Relaxed structures from a DFT study of the gas-phase silylation Ta(CH3)3Cl2 + SiH4 → Ta(SiH3)(CH3)2Cl2 + CH4

They can include metastable forms and fragments. Learned potentials proposed many of the starting structures.

A free molecule (2 C, 2 Cl, 9 H, 1 Si and 1 Ta atoms, singlet), relaxed in ωB97X-D3(BJ):
15
pbc="F F F"
Ta -0.185 0.069 -0.106
C 0.25 0.375 -2.168
H -0.28 -0.351 -2.804
H -0.006 1.398 -2.487
H 1.338 0.229 -2.306
C -2.174 0.219 0.626
H -2.589 1.231 0.497
H -2.121 0 1.711
H -2.845 -0.519 0.157
Cl 0.388 2.23 0.458
Cl -0.257 -2.226 -0.355
Si 1.789 -0.557 1.494
H 2.186 0.499 2.464
H 2.94 -0.778 0.565
H 1.567 -1.819 2.252
